Relaxed surfaces of Hf2Si3Te (Cmcm)

Miller indices refer to the conventional cell with roughly a = 3.7 Å, b = 33.8 Å, c = 3.6 Å. A slab's termination, or an adsorbate's site, needn't be the most stable one. Unless it was free, the lattice is the bulk crystal's, which may come from another functional.

A (010) slab (4 Hf, 6 Si and 2 Te atoms), relaxed in r2SCAN+rVV10:
12
Lattice="3.6366 0 0 0 3.6428 0 0 0 29.2384" pbc="T T F"
Te 2.727 0 7.483
Hf 0.909 1.821 8.895
Si 0.909 0 10.966
Si 2.727 1.821 10.971
Hf 2.727 0 13.094
Si 0.909 1.821 13.84
Si 2.727 1.821 15.398
Hf 0.909 0 16.144
Si 2.727 0 18.273
Si 0.909 1.821 18.267
Hf 2.727 1.821 20.343
Te 0.909 0 21.756

A (131) slab (20 Hf, 30 Si and 10 Te atoms), relaxed in r2SCAN+rVV10:
60
Lattice="5.1473 0 0 1.2802 17.7702 0 0 0 27.8923" pbc="T T F"
Te 1.934 9.727 7.713
Si 3.233 13.25 7.691
Si 5.774 13.178 7.687
Hf 4.502 10.909 8.278
Si 5.751 17.258 8.376
Hf 1.917 0.157 8.796
Si 4.44 15.325 8.92
Te 1.949 5.233 9.261
Hf 1.865 14.9 9.312
Hf 4.521 4.245 9.847
Si 3.226 12.494 10.042
Si 5.79 12.489 10.047
Te 4.523 8.797 10.33
Si 0.654 1.978 10.392
Si 3.226 1.977 10.396
Hf 1.945 10.147 10.686
Si 3.281 16.631 10.981
Hf 5.809 17.411 11.198
Hf 4.518 14.244 11.708
Si 1.932 14.955 11.93
Hf 1.943 3.753 12.115
Te 4.517 5.191 12.421
Si 3.231 11.854 12.507
Si 5.805 11.859 12.507
Si 0.645 1.457 12.9
Si 3.237 1.46 12.891
Te 1.952 8.191 12.922
Hf 4.527 9.545 13.229
Si 5.794 16.172 13.526
Hf 3.216 16.864 13.679
Hf 1.957 13.644 14.213
Si 4.527 14.336 14.366
Hf 4.514 3.193 14.663
Te 1.941 4.547 14.97
Si 3.248 11.281 14.992
Si 5.803 11.278 15.002
Si 0.663 0.884 15.385
Si 3.236 0.88 15.385
Te 4.524 7.547 15.471
Hf 1.951 8.986 15.778
Si 3.242 15.554 15.963
Hf 5.803 16.265 16.184
Hf 4.512 13.097 16.694
Si 1.892 13.877 16.911
Hf 1.948 2.591 17.207
Si 3.24 10.76 17.501
Si 5.815 10.761 17.496
Te 4.518 3.941 17.562
Si 3.25 0.249 17.845
Si 0.668 0.244 17.85
Hf 4.519 8.494 18.045
Te 1.944 7.505 18.631
Hf 3.309 15.609 18.58
Si 5.881 15.184 18.972
Hf 1.977 12.581 19.096
Si 4.57 13.25 19.517
Hf 4.539 1.829 19.614
Te 1.959 3.011 20.18
Si 1.94 17.259 20.201
Si 4.547 17.331 20.205

A (111) slab (20 Hf, 30 Si and 10 Te atoms), relaxed in r2SCAN+rVV10:
60
Lattice="5.1473 0 0 -1.289 17.3935 0 0 0 27.0903" pbc="T T F"
Si 1.892 0.452 7.734
Te 4.518 6.273 7.731
Si 0.63 13.701 7.678
Si 3.232 13.773 7.67
Hf 4.486 1.181 8.048
Te 1.933 10.269 8.243
Hf 1.943 5.391 8.471
Hf -0.646 11.545 8.61
Si -0.708 16.014 8.563
Hf 1.865 15.658 9.021
Si 0.648 3.229 9.347
Si 3.223 3.229 9.342
Si 0.641 13.387 10.115
Si 3.226 13.392 10.109
Si 4.572 0.234 10.405
Hf 1.951 1.042 10.499
Hf 4.512 5.249 10.771
Te 1.94 6.74 10.86
Te -0.627 9.798 10.966
Hf 1.945 11.178 11.113
Hf -0.629 15.38 11.487
Si 1.931 16.119 11.598
Si 0.661 3.1 11.89
Si 3.214 3.099 11.899
Si 0.657 13.148 12.645
Si 3.231 13.143 12.646
Si 1.936 0.175 12.989
Hf 4.505 0.884 13.035
Hf 1.937 5.09 13.373
Te 4.511 6.46 13.456
Te 1.952 9.601 13.635
Hf -0.621 10.971 13.717
Hf 1.957 15.177 14.056
Si -0.62 15.886 14.101
Si 0.659 2.912 14.445
Si 3.232 2.917 14.444
Si 0.655 12.96 15.2
Si 3.249 12.961 15.191
Si 3.242 17.335 15.492
Hf 1.945 0.68 15.603
Hf 4.518 4.882 15.978
Te 1.942 6.263 16.125
Te -0.625 9.32 16.23
Hf 1.95 10.812 16.319
Hf -0.636 15.018 16.591
Si 1.891 15.827 16.686
Si 0.674 2.673 16.975
Si 3.236 2.669 16.981
Si 0.668 12.832 17.743
Si 3.239 12.831 17.749
Hf 4.598 0.402 18.069
Si 2.023 0.047 18.528
Hf 1.961 4.516 18.48
Hf -0.627 10.67 18.62
Te 4.529 5.792 18.847
Hf 1.977 14.88 19.043
Si 3.231 2.287 19.42
Si 0.685 2.36 19.412
Te 1.945 9.788 19.359
Si -0.577 15.608 19.356

A (151) slab (20 Hf, 30 Si and 10 Te atoms), relaxed in r2SCAN+rVV10:
60
Lattice="5.1473 0 0 -1.2978 18.5007 0 0 0 26.9209" pbc="T T F"
Te 1.941 8.855 7.715
Hf -0.664 14.7 7.688
Si 1.912 15.533 7.697
Si 0.619 12.309 8.017
Si 3.227 12.294 8.006
Hf -0.636 9.922 8.448
Te 1.922 4.224 8.693
Hf 4.495 3.167 9.161
Si 0.584 16.583 9.304
Si 0.669 0.836 9.449
Si 3.169 0.853 9.458
Hf 3.164 16.99 9.821
Hf 1.938 13.83 9.94
Te 4.52 7.629 10.222
Si -0.604 14.519 10.234
Si 0.637 11.373 10.352
Si 3.24 11.374 10.35
Hf 1.945 8.943 10.725
Hf 1.929 2.428 11.32
Si 0.626 0.064 11.807
Si 3.245 0.068 11.8
Te 4.505 3.837 11.817
Si 3.213 15.43 11.947
Hf 0.651 16.141 12.18
Hf -0.648 12.851 12.346
Si 1.932 13.517 12.591
Te 1.95 6.703 12.676
Si 0.667 10.408 12.728
Si 3.226 10.398 12.725
Hf 4.523 8.002 13.154
Hf 4.518 1.548 13.767
Te 1.943 2.847 14.245
Si 1.928 17.642 14.193
Si -0.631 17.653 14.196
Si 0.663 14.534 14.33
Hf 3.243 15.2 14.575
Hf 1.945 11.909 14.741
Si -0.618 12.621 14.974
Te 4.536 5.713 15.104
Si 0.648 9.482 15.121
Si 3.267 9.486 15.114
Hf 1.964 7.122 15.601
Hf 1.949 0.607 16.196
Si -0.645 16.677 16.571
Si 1.958 16.678 16.569
Te 4.521 1.921 16.699
Si 3.199 13.532 16.686
Hf 0.658 14.221 16.981
Hf -0.568 11.061 17.1
Si 0.725 8.697 17.463
Si 3.225 8.714 17.472
Si 2.012 11.468 17.616
Hf 4.546 6.383 17.759
Te 1.971 5.326 18.228
Hf 3.231 18.129 18.473
Si 1.976 15.741 18.904
Si -0.631 15.757 18.915
Te 1.953 0.695 19.206
Si 0.683 12.518 19.224
Hf 3.26 13.351 19.233

A (171) slab (20 Hf, 30 Si and 10 Te atoms), relaxed in r2SCAN+rVV10:
60
Lattice="5.1473 0 0 1.2714 19.5452 0 0 0 24.9881" pbc="T T F"
Te 4.51 9.169 7.283
Si 5.792 17.568 7.541
Te 4.514 4.48 7.709
Hf 1.877 15.035 7.948
Si 4.438 15.687 7.906
Si 0.628 1.001 8.05
Si 3.239 1.001 8.047
Si 3.191 12.587 7.953
Si 5.794 12.57 7.966
Hf 1.941 3.369 8.052
Hf 1.934 10.145 8.132
Hf 3.197 18.171 8.174
Te 1.942 7.666 9.628
Si 3.225 16.311 9.995
Hf 4.507 2.36 10.061
Hf 4.494 13.833 10.084
Si 3.207 11.353 10.19
Si 5.813 11.352 10.194
Hf 4.514 8.896 10.283
Si 1.939 19.492 10.276
Si 4.472 19.49 10.275
Hf 5.769 17.03 10.352
Si 1.918 14.401 10.453
Te 1.936 3.709 10.76
Te 4.521 6.448 11.96
Si 5.783 15.2 12.305
Hf 1.938 1.194 12.404
Si 3.241 10.115 12.441
Hf 1.946 12.572 12.361
Si 5.795 10.113 12.455
Si 1.915 18.301 12.547
Si 4.509 18.302 12.533
Hf 1.947 7.676 12.584
Hf 3.211 15.844 12.627
Si 4.52 13.216 12.683
Te 4.511 2.423 13.029
Te 1.948 5.161 14.228
Si 3.238 14.015 14.535
Hf 4.534 11.385 14.636
Si 0.684 8.926 14.713
Si 3.217 8.924 14.712
Hf 5.79 19.52 14.705
Si 1.949 17.062 14.799
Si 4.49 17.064 14.794
Hf 4.525 6.51 14.927
Hf 5.809 14.583 14.904
Si 1.931 12.104 14.993
Te 1.942 1.204 15.36
Hf 1.959 10.245 16.814
Hf 1.944 5.501 16.936
Si 0.646 7.869 16.941
Si 3.257 7.869 16.938
Hf 3.222 18.271 16.856
Hf 3.279 13.381 17.04
Si 1.965 15.828 17.035
Si 4.51 15.845 17.022
Si 5.865 12.728 17.082
Te 4.518 4.39 17.279
Si 4.512 10.847 17.447
Te 5.793 19.247 17.705

A (151) slab (20 Hf, 30 Si and 10 Te atoms), relaxed in r2SCAN+rVV10:
60
Lattice="5.1473 0 0 -1.2978 18.5007 0 0 0 26.7037" pbc="T T F"
Te 1.934 5.977 7.329
Hf 4.508 4.945 7.85
Si 0.646 18.061 8.01
Si 0.657 2.588 8.127
Si 3.199 2.588 8.131
Hf 4.496 0.246 8.559
Si -0.71 16.245 8.612
Hf 1.876 15.596 8.737
Te -0.638 9.663 8.827
Si 0.647 13.151 9.068
Si 3.191 13.166 9.057
Hf 1.933 10.761 9.543
Hf 1.928 4.196 9.947
Si 0.623 1.824 10.471
Si 3.236 1.826 10.471
Te 4.505 5.652 10.489
Si 3.225 17.132 10.601
Hf 0.622 17.893 10.864
Hf -0.652 14.682 11.007
Si 1.918 15.298 11.305
Te 1.942 8.519 11.36
Si 0.667 12.233 11.432
Si 3.206 12.235 11.428
Hf -0.635 9.817 11.846
Hf 4.508 3.34 12.42
Si 0.658 0.935 12.864
Si 3.214 0.936 12.877
Te 1.934 4.626 12.859
Si 0.636 16.328 13.038
Hf 3.21 17.01 13.274
Hf 1.946 13.726 13.429
Si -0.627 14.408 13.665
Te 4.52 7.61 13.845
Si 0.648 11.3 13.84
Si 3.24 11.299 13.826
Hf 1.946 8.895 14.284
Hf 1.941 2.419 14.857
Si 0.64 0.002 15.272
Si 3.248 0 15.275
Te 4.512 3.716 15.344
Si 3.238 15.438 15.399
Hf 0.661 16.054 15.697
Hf -0.613 12.843 15.839
Si 1.931 13.604 16.102
Te 1.949 6.584 16.215
Si 0.683 10.411 16.233
Si 3.218 10.41 16.232
Hf 4.526 8.039 16.757
Hf 4.521 1.474 17.16
Si -0.638 17.585 17.636
Si 1.965 17.57 17.647
Te 1.945 2.572 17.877
Hf 3.28 15.14 17.966
Hf 1.958 11.99 18.144
Si 0.718 14.49 18.092
Si 0.65 9.647 18.577
Si 3.255 9.647 18.572
Si -0.638 12.675 18.694
Hf 1.946 7.29 18.854
Te 4.52 6.258 19.375

A (061) slab (32 Hf, 48 Si and 16 Te atoms), relaxed in r2SCAN+rVV10 with the first 40 atoms held:
96
Lattice="7.2856 0 0 1.8214 20.4914 0 0 0 26.6039" pbc="T T F"
Hf 3.643 19.197 11.024
Hf 7.286 19.197 11.024
Si 3.643 9.547 11.399
Si 7.286 9.547 11.399
Hf 3.643 3.225 11.719
Hf 7.286 3.225 11.719
Te 3.643 13.449 11.705
Te 7.286 13.449 11.705
Hf 3.643 6.779 11.806
Hf 7.286 6.779 11.806
Te 1.821 17.047 11.82
Te 5.464 17.047 11.82
Si 3.643 0.457 12.126
Si 7.286 0.457 12.126
Hf 1.821 11.299 12.501
Hf 5.464 11.299 12.501
Si 1.821 5.178 12.947
Si 5.464 5.178 12.947
Si 1.821 8.573 12.935
Si 5.464 8.573 12.935
Si 1.821 2.891 13.657
Si 5.464 2.891 13.657
Si 3.643 19.987 13.669
Si 7.286 19.987 13.669
Hf 3.643 17.261 14.103
Hf 7.286 17.261 14.103
Si 3.643 7.611 14.478
Si 7.286 7.611 14.478
Hf 3.643 1.289 14.798
Hf 7.286 1.289 14.798
Te 3.643 11.513 14.784
Te 7.286 11.513 14.784
Hf 3.643 4.843 14.885
Hf 7.286 4.843 14.885
Te 1.821 15.111 14.899
Te 5.464 15.111 14.899
Si 1.821 19.013 15.205
Si 5.464 19.013 15.205
Hf 1.821 9.363 15.579
Hf 5.464 9.363 15.579
Te 3.643 13.53 7.273
Si 1.819 7.011 7.501
Si 5.466 7.012 7.502
Si 1.81 3.221 7.563
Si 5.476 3.218 7.564
Hf 1.823 0.66 8.176
Hf 5.463 0.654 8.178
Te 7.285 15.095 8.291
Si 3.643 11.24 8.351
Si 7.286 11.321 8.361
Hf 3.643 5.217 8.605
Hf 7.285 5.207 8.606
Te 1.824 18.96 8.596
Te 5.462 18.957 8.597
Hf 3.643 8.635 8.759
Hf 7.286 8.662 8.781
Si 3.643 2.461 9.016
Si 7.286 2.454 9.03
Hf 1.738 13.168 9.438
Hf 5.548 13.166 9.438
Si 1.82 7.029 9.839
Si 5.465 7.029 9.841
Si 1.809 10.516 9.822
Si 5.477 10.516 9.821
Si 1.824 4.782 10.542
Si 5.461 4.782 10.542
Si 1.821 1.431 10.683
Si 5.464 1.43 10.683
Si 1.822 6.638 15.921
Si 5.464 6.639 15.921
Si 1.819 3.286 16.062
Si 5.467 3.287 16.062
Si 1.822 1.04 16.765
Si 5.463 1.039 16.763
Si 3.655 18.044 16.782
Si 7.273 18.044 16.783
Hf 3.726 15.392 17.166
Hf 7.202 15.394 17.165
Si 3.642 5.614 17.574
Si 7.285 5.608 17.588
Hf 1.821 19.925 17.845
Hf 5.464 19.898 17.823
Hf 3.643 2.861 17.998
Hf 7.285 2.851 17.999
Te 3.64 9.6 18.008
Te 7.288 9.603 18.007
Si 5.464 17.239 18.243
Te 5.465 13.465 18.313
Si 1.821 17.32 18.253
Hf 1.82 7.408 18.428
Hf 5.465 7.415 18.426
Si 1.833 4.847 19.041
Si 5.452 4.85 19.04
Si 1.824 1.057 19.103
Si 5.462 1.057 19.102
Te 1.822 15.03 19.331

A (101) slab (36 Hf, 54 Si and 18 Te atoms), relaxed in r2SCAN+rVV10:
108
Lattice="5.1473 0 0 0 34.6916 0 0 0 25.2946" pbc="T T F"
Te 0.636 6.309 6.931
Te 3.21 11.037 6.931
Si 3.254 0.537 7.383
Si 0.681 16.809 7.383
Hf 0.665 1.299 7.648
Hf 3.239 16.046 7.648
Si 3.2 20.874 7.668
Si 0.671 20.964 7.669
Si 3.245 31.073 7.669
Si 0.627 31.163 7.668
Hf 3.211 5.509 7.758
Hf 0.637 11.837 7.758
Si 2.008 18.524 8.384
Si 4.582 33.514 8.384
Te 4.514 24.285 8.496
Te 1.94 27.752 8.496
Si 1.935 3.429 8.806
Si 4.503 3.425 8.804
Si 1.929 13.921 8.804
Si 4.509 13.917 8.806
Hf 4.58 18.903 8.84
Hf 1.948 23.028 8.802
Hf 4.521 29.01 8.802
Hf 2.006 33.135 8.84
Te 3.216 7.06 10.026
Te 0.643 10.285 10.026
Si 0.595 0.537 10.075
Hf 3.207 1.329 10.09
Hf 0.644 5.538 10.065
Hf 3.218 11.808 10.065
Hf 0.633 16.017 10.09
Si 3.169 16.809 10.075
Si 0.656 21.059 10.127
Si 3.227 21.059 10.127
Si 0.654 30.978 10.127
Si 3.23 30.979 10.127
Hf 4.502 23.187 11.316
Te 1.926 24.539 11.305
Te 4.5 27.498 11.305
Hf 1.929 28.85 11.316
Si 1.936 3.478 11.363
Si 4.496 3.484 11.357
Si 1.923 13.862 11.357
Si 4.509 13.868 11.363
Si 4.517 18.238 11.388
Hf 1.929 18.971 11.352
Hf 4.503 33.067 11.352
Si 1.943 33.8 11.388
Si 3.212 0.688 12.647
Hf 0.638 1.365 12.647
Hf 3.212 5.568 12.647
Te 0.638 6.976 12.647
Te 3.212 10.37 12.647
Hf 0.638 11.778 12.647
Hf 3.212 15.981 12.647
Si 0.638 16.657 12.647
Si 0.638 21.098 12.647
Si 3.212 21.095 12.647
Si 0.638 30.943 12.647
Si 3.212 30.94 12.647
Si 1.927 3.484 13.938
Si 4.488 3.478 13.932
Si 1.914 13.868 13.932
Si 4.5 13.862 13.938
Si 1.907 18.238 13.907
Hf 4.494 18.971 13.943
Hf 1.92 33.067 13.943
Si 4.48 33.8 13.907
Hf 1.921 23.187 13.979
Te 4.497 24.539 13.99
Te 1.923 27.498 13.99
Hf 4.494 28.85 13.979
Si 0.681 0.537 15.219
Hf 3.216 1.329 15.205
Hf 0.632 5.538 15.23
Hf 3.206 11.808 15.23
Hf 0.643 16.017 15.205
Si 3.254 16.809 15.219
Si 0.62 21.059 15.167
Si 3.196 21.059 15.167
Si 0.622 30.978 15.167
Si 3.193 30.979 15.167
Te 3.207 7.06 15.268
Te 0.633 10.285 15.268
Si 1.921 3.425 16.49
Si 4.488 3.429 16.488
Si 1.914 13.917 16.488
Si 4.494 13.921 16.49
Hf 1.843 18.903 16.454
Hf 4.475 23.028 16.492
Hf 1.902 29.01 16.492
Hf 4.417 33.135 16.454
Te 1.909 24.285 16.799
Te 4.483 27.752 16.799
Si 4.415 18.524 16.91
Si 1.841 33.514 16.91
Hf 3.212 5.509 17.537
Hf 0.639 11.837 17.537
Hf 0.611 1.299 17.647
Hf 3.184 16.046 17.647
Si 3.223 20.874 17.627
Si 0.605 20.964 17.626
Si 3.179 31.073 17.626
Si 0.649 31.163 17.627
Si 3.169 0.537 17.911
Si 0.595 16.809 17.911
Te 0.639 6.309 18.364
Te 3.213 11.037 18.364

A (101) slab (36 Hf, 54 Si and 18 Te atoms), relaxed in r2SCAN+rVV10:
108
Lattice="5.1473 0 0 0 34.6916 0 0 0 27.8682" pbc="T T F"
Si 1.706 13.608 7.568
Si 3.612 14.726 8.173
Te 3.214 6.439 8.251
Te 0.558 10.495 8.483
Si 3.278 17.038 8.497
Si 0.671 0.65 8.738
Hf 0.794 15.863 8.832
Hf 3.154 11.75 8.85
Hf 3.226 1.393 8.989
Si 0.649 31.228 8.998
Si 3.195 31.29 8.984
Hf 0.645 5.609 9.06
Te 1.964 23.974 9.575
Si 1.981 33.578 9.706
Si 4.687 18.291 9.818
Te 4.489 27.85 9.817
Si 1.928 3.53 10.102
Si 4.5 3.533 10.121
Si 1.871 13.73 10.073
Hf 1.921 29.147 10.096
Si 4.532 13.722 10.195
Hf 2.062 18.86 10.156
Hf 4.555 33.272 10.189
Hf 4.539 23.092 10.327
Hf 3.237 15.884 11.246
Te 0.643 7.154 11.332
Te 3.176 10.208 11.288
Hf 0.62 11.615 11.327
Si 0.655 16.678 11.312
Si 0.685 20.974 11.306
Si 3.263 20.993 11.326
Si 3.145 0.652 11.423
Hf 0.621 1.45 11.449
Hf 3.218 5.654 11.366
Si 0.626 31.101 11.46
Si 3.196 31.106 11.453
Si 4.477 13.732 12.64
Si 1.969 18.124 12.642
Hf 4.527 18.849 12.595
Hf 1.957 23.069 12.64
Te 1.899 27.592 12.587
Hf 4.472 28.977 12.602
Si 1.926 3.604 12.666
Si 4.509 3.602 12.65
Si 1.912 13.725 12.659
Te 4.525 24.555 12.65
Hf 1.9 33.187 12.668
Si 4.491 33.929 12.737
Te 3.229 7.093 13.931
Te 0.612 10.253 13.937
Hf 3.179 11.649 13.902
Hf 0.64 15.849 13.865
Si 3.223 16.525 13.864
Si 0.66 20.988 13.864
Si 3.235 20.985 13.876
Si 0.618 0.821 14.004
Hf 3.201 1.497 14.003
Hf 0.662 5.696 13.966
Si 3.181 31.05 14.005
Si 0.606 31.053 13.992
Si 4.497 18.108 15.131
Si 1.928 3.621 15.209
Si 4.511 3.614 15.228
Si 1.914 13.742 15.202
Si 4.479 13.744 15.218
Hf 1.941 18.851 15.201
Te 4.463 27.483 15.218
Hf 1.883 28.968 15.229
Si 1.872 33.913 15.226
Hf 4.516 23.06 15.267
Te 1.942 24.445 15.281
Hf 4.461 33.188 15.273
Hf 3.22 15.896 16.419
Si 0.696 16.694 16.446
Si 0.645 20.932 16.415
Si 3.215 20.936 16.408
Hf 3.221 5.73 16.541
Te 3.198 10.192 16.537
Hf 0.623 11.691 16.503
Si 0.577 31.044 16.542
Si 3.186 0.668 16.556
Hf 0.604 1.462 16.622
Te 0.665 7.137 16.58
Si 3.156 31.063 16.562
Hf 4.449 28.946 17.542
Si 4.456 3.624 17.673
Si 4.488 13.813 17.747
Hf 4.433 18.765 17.679
Hf 1.778 33.177 17.712
Si 1.97 3.616 17.795
Si 1.913 13.816 17.766
Hf 1.919 22.89 17.772
Te 4.499 24.187 18.051
Si 4.301 33.746 18.05
Si 1.86 18.459 18.162
Te 1.877 28.064 18.293
Hf 3.196 11.736 18.808
Hf 0.615 15.953 18.879
Si 0.646 20.747 18.884
Si 3.192 20.809 18.871
Hf 3.047 1.483 19.036
Hf 0.687 5.596 19.018
Si 3.169 16.695 19.13
Si 0.563 0.308 19.372
Te 3.283 6.851 19.385
Te 0.627 10.907 19.618
Si 0.229 2.619 19.695
Si 2.135 3.738 20.3

A (281) slab (28 Hf, 42 Si and 14 Te atoms), relaxed in r2SCAN+rVV10:
84
Lattice="8.1344 0 0 0.8045 18.5287 0 0 0 25.4593" pbc="T T F"
Te 3.062 11.433 7.039
Si 3.427 17.104 7.486
Si 4.47 2.317 7.692
Si 0.462 2.01 8.044
Te 1.432 5.488 8.145
Hf 5.51 15.754 8.145
Si 4.067 13.501 8.241
Hf 6.386 0.462 8.407
Hf 6.686 3.572 8.561
Si 1.656 18.103 8.555
Si 8.137 16.31 8.677
Si 6.5 13.237 8.796
Te 7.451 9.563 8.92
Hf 4.983 10.992 8.979
Si 2.483 2.271 9.165
Hf 3.833 4.533 9.248
Si 0.848 13.006 9.535
Hf 2.444 15.293 9.546
Hf 4.12 18.339 9.904
Si 4.908 2.045 10.036
Te 6.427 5.799 10.198
Si 6.507 17.265 10.246
Hf 1.643 10.531 10.291
Si 3.282 12.708 10.376
Te 4.007 8.819 10.48
Si 7.358 1.808 10.567
Hf 0.873 4.007 10.593
Si 4.842 15.592 10.617
Hf 7.331 14.716 11.02
Si 5.734 12.453 11.079
Hf 0.81 17.777 11.276
Si 1.638 1.509 11.422
Hf 6.566 9.897 11.766
Si 8.174 12.153 11.805
Te 3.226 5.095 11.933
Si 3.221 16.787 11.878
Hf 5.711 3.543 12.119
Te 0.845 8.285 12.118
Si 1.608 15.035 12.071
Si 4.044 1.263 12.191
Si 2.434 11.81 12.632
Hf 4.048 14.088 12.638
Si 6.527 0.993 12.827
Hf 5.718 17.243 12.821
Te 8.116 4.518 13.342
Hf 3.25 9.26 13.34
Si 4.917 11.54 13.268
Si 8.158 16.297 13.389
Te 5.736 7.708 13.526
Si 6.545 14.545 13.581
Si 0.787 0.65 13.655
Hf 2.395 2.906 13.694
Si 7.323 11.294 14.037
Hf 0.821 13.555 14.184
Si 3.227 0.351 14.38
Hf 2.435 16.616 14.439
Si 4.924 15.74 14.843
Hf 8.088 8.796 14.867
Si 1.604 10.995 14.892
Te 4.954 3.984 14.98
Si 5.68 0.095 15.084
Hf 7.319 2.272 15.168
Si 3.258 14.067 15.213
Te 2.534 7.004 15.261
Si 4.053 10.758 15.423
Hf 5.645 12.993 15.555
Hf 7.321 16.038 15.914
Si 8.918 18.325 15.925
Hf 5.129 8.27 16.211
Si 6.479 10.532 16.294
Hf 3.978 1.811 16.48
Te 1.511 3.24 16.54
Si 3.266 18.095 16.663
Si 1.629 15.021 16.783
Hf 2.275 9.231 16.898
Si 8.11 13.229 16.904
Hf 2.575 12.342 17.053
Si 5.699 17.831 17.218
Te 7.529 7.316 17.314
Hf 4.255 15.578 17.314
Si 8.499 10.793 17.416
Si 4.491 10.486 17.767
Si 6.339 14.227 17.973
Te 5.899 1.37 18.42
